Relaxed structures: Fm-3m Al(110) on C2/c YNbO4(010)

7 cells of Al(110) on 3 of YNbO4(010), with [1-1-2] along [001]; the film is strained by +4.5% and −2.0% in the plane and −0.8% along its normal. The learned potential PET-MAD placed the film on the substrate, for up to three pairs of terminations. DFT then relaxed up to 6 Å on each side of the interface, with the rest of the substrate held and the rest of the film rigid, and the same atoms of each slab alone.

The interface (Al63Nb24O96Y24), relaxed in r2SCAN+rVV10:
207
Lattice="5.0729 0 0 1.2041 15.8098 0 0 0 48" pbc="T T F"
O 2.792 1.097 7.018
O 5.225 4.184 7.019
O 3.193 6.367 7.018
O 5.627 9.454 7.019
O 3.594 11.637 7.018
O 6.028 14.724 7.019
Y 1.469 2.636 8.009
Y 1.871 7.906 8.009
Y 2.272 13.176 8.009
Nb 3.804 0.003 8.074
Nb 4.206 5.272 8.074
Nb 4.607 10.542 8.074
O 5.032 1.264 8.901
O 2.984 4.005 8.895
O 5.433 6.534 8.901
O 3.386 9.275 8.895
O 5.835 11.804 8.901
O 3.787 14.545 8.895
O 2.441 1.314 9.707
O 0.501 3.956 9.707
O 2.843 6.584 9.707
O 0.902 9.226 9.707
O 3.244 11.854 9.707
O 1.303 14.496 9.707
Nb 1.268 0.001 10.482
Nb 1.669 5.271 10.482
Nb 2.071 10.541 10.482
Y 4.007 2.635 10.73
Y 4.408 7.905 10.73
Y 4.81 13.175 10.73
O 5.134 0.844 11.606
O 2.877 4.426 11.604
O 5.536 6.114 11.606
O 3.278 9.696 11.604
O 5.937 11.384 11.606
O 3.68 14.966 11.604
O 2.663 1.791 12.49
O 0.275 3.478 12.49
O 3.065 7.061 12.49
O 0.676 8.748 12.49
O 3.466 12.331 12.49
O 1.077 14.018 12.49
Y 3.805 0 13.388
Y 4.206 5.27 13.388
Y 4.607 10.54 13.388
Nb 1.469 2.635 13.629
Nb 1.87 7.905 13.629
Nb 2.272 13.175 13.629
O 0.308 1.339 14.449
O 2.63 3.93 14.449
O 0.71 6.609 14.449
O 3.031 9.2 14.449
O 1.111 11.879 14.449
O 3.432 14.47 14.449
O 2.845 1.339 15.144
O 5.166 3.93 15.144
O 3.246 6.609 15.144
O 5.567 9.2 15.144
O 3.647 11.879 15.144
O 5.969 14.47 15.144
Nb 4.005 2.635 15.964
Nb 4.407 7.905 15.964
Nb 4.808 13.175 15.964
Y 1.268 0 16.205
Y 1.67 5.27 16.205
Y 2.071 10.54 16.205
O 5.2 1.791 17.104
O 2.811 3.478 17.104
O 5.601 7.061 17.104
O 3.212 8.748 17.104
O 6.002 12.331 17.104
O 3.614 14.018 17.104
O 2.61 0.844 17.953
O 5.401 4.426 17.953
O 3.012 6.113 17.953
O 5.802 9.696 17.953
O 3.413 11.383 17.953
O 6.203 14.966 17.953
Y 1.469 2.635 18.852
Y 1.87 7.905 18.852
Y 2.272 13.175 18.852
Nb 3.805 0 19.093
Nb 4.206 5.27 19.093
Nb 4.607 10.54 19.093
O 4.965 1.296 19.913
O 3.045 3.974 19.913
O 5.367 6.565 19.913
O 3.447 9.244 19.913
O 5.768 11.835 19.913
O 3.848 14.514 19.913
O 2.429 1.296 20.608
O 0.509 3.974 20.608
O 2.83 6.565 20.608
O 0.91 9.244 20.608
O 3.232 11.835 20.608
O 1.312 14.514 20.608
Nb 1.268 0 21.427
Nb 1.67 5.27 21.427
Nb 2.071 10.54 21.427
Y 4.005 2.635 21.669
Y 4.407 7.905 21.669
Y 4.808 13.175 21.669
O 0.074 0.844 22.567
O 2.864 4.426 22.567
O 0.475 6.113 22.567
O 3.265 9.696 22.567
O 0.877 11.383 22.567
O 3.667 14.966 22.567
O 2.673 1.794 23.421
O 0.284 3.491 23.394
O 3.051 7.044 23.389
O 3.486 12.336 23.42
O 1.073 14.008 23.399
O 5.7 8.746 23.492
Y 3.832 0.018 24.295
Y 4.198 5.241 24.314
Y 4.555 10.529 24.33
Nb 1.868 7.853 24.55
Nb 1.458 2.638 24.552
Nb 2.269 13.179 24.55
O 0.288 1.354 25.33
O 2.681 3.884 25.395
O 0.581 6.687 25.427
O 2.953 9.177 25.41
O 1.028 11.898 25.38
O 3.551 14.418 25.39
O 5.277 3.921 26.044
O 3.088 6.555 25.993
O 6.133 14.49 26.016
O 2.815 1.309 26.092
O 3.519 11.852 26.067
O 5.435 9.297 26.309
Nb 4.834 13.181 26.644
Nb 4.278 7.866 26.835
Nb 4.022 2.61 26.883
Y 1.642 5.246 27.07
Y 2.003 10.581 27.169
Y 2.584 15.788 27.153
O 5.18 1.707 27.89
O 3.353 4.079 28.021
O 2.926 8.525 28.032
O 5.84 12.318 28.044
O 5.218 6.714 28.07
O 4.023 14.103 28.083
Al 5.037 13.237 29.509
Al 3.643 4.065 29.83
Al 2.24 8.579 29.776
Al 2.127 1.675 29.869
Al 5.324 6.421 29.887
Al 3.612 10.927 30.028
Al 1.654 15.307 30.097
Al 1.134 4.047 31.027
Al 2.799 6.31 31.133
Al 4.614 1.813 31.246
Al 1.063 10.831 31.153
Al 4.558 8.613 31.266
Al 2.616 13.087 31.285
Al 4.238 15.312 31.317
Al 5.174 13.061 32.635
Al 2.096 1.78 32.658
Al 3.707 4.051 32.653
Al 5.38 6.295 32.654
Al 1.961 8.578 32.656
Al 3.558 10.833 32.716
Al 1.683 15.329 32.754
Al 4.647 1.793 34.019
Al 1.197 4.038 33.991
Al 2.838 6.305 34.015
Al 4.459 8.553 34.034
Al 1.005 10.818 34.018
Al 2.621 13.07 34.053
Al 4.239 15.328 34.056
Al 2.123 1.781 35.455
Al 3.745 4.039 35.455
Al 5.366 6.298 35.455
Al 1.915 8.556 35.455
Al 3.536 10.815 35.455
Al 5.157 13.073 35.455
Al 1.706 15.332 35.455
Al 4.66 1.78 36.886
Al 1.208 4.038 36.886
Al 2.829 6.297 36.886
Al 4.451 8.556 36.886
Al 0.999 10.814 36.886
Al 2.621 13.073 36.886
Al 4.242 15.331 36.886
Al 2.124 1.78 38.233
Al 3.745 4.039 38.233
Al 5.367 6.297 38.233
Al 1.915 8.556 38.233
Al 3.537 10.814 38.233
Al 5.158 13.073 38.233
Al 1.707 15.331 38.233
Al 4.652 1.772 39.704
Al 1.201 4.03 39.704
Al 2.822 6.289 39.704
Al 4.444 8.547 39.704
Al 0.992 10.806 39.704
Al 2.614 13.064 39.704
Al 4.235 15.323 39.704
Al 2.114 1.77 40.985
Al 3.736 4.029 40.985
Al 5.357 6.287 40.985
Al 1.905 8.546 40.985
Al 3.527 10.804 40.985
Al 5.148 13.063 40.985
Al 1.697 15.322 40.985

The strained slab of Fm-3m Al(110) alone (Al63), relaxed in r2SCAN+rVV10:
63
Lattice="5.0729 0 0 1.2041 15.8098 0 0 0 25.6" pbc="T T F"
Al 2.119 1.772 7.228
Al 3.741 4.03 7.228
Al 5.362 6.289 7.228
Al 1.911 8.548 7.228
Al 3.532 10.806 7.228
Al 5.153 13.065 7.228
Al 1.702 15.323 7.228
Al 4.656 1.773 8.539
Al 1.205 4.031 8.54
Al 2.826 6.29 8.54
Al 4.448 8.549 8.54
Al 0.996 10.807 8.54
Al 2.618 13.066 8.54
Al 4.239 15.324 8.539
Al 2.121 1.774 9.995
Al 3.742 4.032 9.995
Al 5.363 6.291 9.995
Al 1.912 8.549 9.995
Al 3.533 10.808 9.995
Al 5.155 13.066 9.995
Al 1.703 15.325 9.995
Al 4.658 1.775 11.342
Al 1.207 4.033 11.342
Al 2.828 6.292 11.342
Al 4.45 8.55 11.342
Al 0.998 10.809 11.342
Al 2.62 13.067 11.342
Al 4.241 15.326 11.342
Al 2.124 1.777 12.793
Al 3.745 4.035 12.793
Al 5.367 6.294 12.793
Al 1.915 8.552 12.793
Al 3.537 10.811 12.793
Al 5.158 13.069 12.793
Al 1.707 15.328 12.793
Al 4.66 1.776 14.224
Al 1.209 4.034 14.224
Al 2.83 6.293 14.224
Al 4.452 8.552 14.224
Al 1 10.81 14.224
Al 2.621 13.069 14.224
Al 4.243 15.327 14.224
Al 2.125 1.776 15.571
Al 3.746 4.035 15.571
Al 5.367 6.293 15.571
Al 1.916 8.552 15.571
Al 3.537 10.81 15.571
Al 5.159 13.069 15.571
Al 1.707 15.327 15.571
Al 4.653 1.768 17.042
Al 1.202 4.026 17.042
Al 2.823 6.285 17.042
Al 4.444 8.543 17.042
Al 0.993 10.802 17.042
Al 2.614 13.06 17.042
Al 4.236 15.319 17.042
Al 2.115 1.766 18.323
Al 3.736 4.025 18.323
Al 5.358 6.283 18.323
Al 1.906 8.542 18.323
Al 3.528 10.801 18.323
Al 5.149 13.059 18.323
Al 1.698 15.318 18.323
